Relaxed crystal structures

Ca2BrClF2 (P4mm), relaxed in r2SCAN+rVV10:
{"group": "P4mm", "cell": {"a": 3.846, "c": 7.385}, "sites": [["Ca", "1a", 0, 0, 0], ["Ca", "1b", 0.5, 0.5, 0.3573], ["Br", "1a", 0, 0, 0.5431], ["Cl", "1b", 0.5, 0.5, 0.8559], ["F", "2c", 0.5, 0, 0.1841]]}

SrCa2F6 (P-3m1), relaxed in r2SCAN+rVV10:
{"group": "P-3m1", "cell": {"a": 3.919, "c": 9.561}, "sites": [["Sr", "1a", 0, 0, 0], ["Ca", "2d", "1/3", "2/3", 0.3404], ["F", "2c", 0, 0, 0.2628], ["F", "2d", "1/3", "2/3", 0.0954], ["F", "2d", "1/3", "2/3", 0.582]]}

LiCaF3 (R3c), relaxed in r2SCAN+rVV10:
{"group": "R3c", "cell": {"a": 5.378, "c": 13.179}, "sites": [["Ca", "6a", 0, 0, 0], ["Li", "6a", 0, 0, 0.2732], ["F", "18b", 0.0107, 0.4116, 0.0351]]}

Ca2BeF6 (C2), relaxed in r2SCAN+rVV10:
{"group": "C2", "cell": {"a": 14.571, "b": 3.872, "c": 3.872, "beta": 95.12}, "sites": [["Be", "2a", 0, 0, 0], ["Ca", "4c", 0.158, 0.6647, 0.7262], ["F", "4c", 0.0666, 0.1897, 0.7799], ["F", "4c", 0.0679, 0.7526, 0.2197], ["F", "4c", 0.2495, 0.1586, 0.7455]]}

LiCaF3 (Cmcm), relaxed in r2SCAN+rVV10:
{"group": "Cmcm", "cell": {"a": 3.747, "b": 15.789, "c": 3.909}, "sites": [["Li", "4c", 0, 0.05, 0.25], ["Ca", "4c", 0, 0.3373, 0.25], ["F", "4c", 0, 0.9303, 0.25], ["F", "4c", 0, 0.5876, 0.25], ["F", "4c", 0, 0.7554, 0.25]]}

Ca2YF7 (I4/mmm), relaxed in r2SCAN+rVV10:
{"group": "I4/mmm", "cell": {"a": 3.758, "c": 17.016}, "sites": [["Y", "2a", 0, 0, 0], ["Ca", "4e", 0, 0, 0.3307], ["F", "8g", 0, 0.5, 0.0912], ["F", "4d", 0, 0.5, 0.25], ["F", "2b", 0, 0, 0.5]]}

SrCa2F6 (Immm), relaxed in r2SCAN+rVV10:
{"group": "Immm", "cell": {"a": 3.918, "b": 11.701, "c": 5.547}, "sites": [["Sr", "2a", 0, 0, 0], ["Ca", "4g", 0, 0.3316, 0], ["F", "4j", 0.5, 0, 0.2642], ["F", "8l", 0, 0.172, 0.2573]]}

Ca2MgF6 (Immm), relaxed in r2SCAN+rVV10:
{"group": "Immm", "cell": {"a": 3.749, "b": 10.996, "c": 5.268}, "sites": [["Mg", "2a", 0, 0, 0], ["Ca", "4g", 0, 0.3358, 0], ["F", "4j", 0.5, 0, 0.2311], ["F", "8l", 0, 0.1573, 0.2402]]}
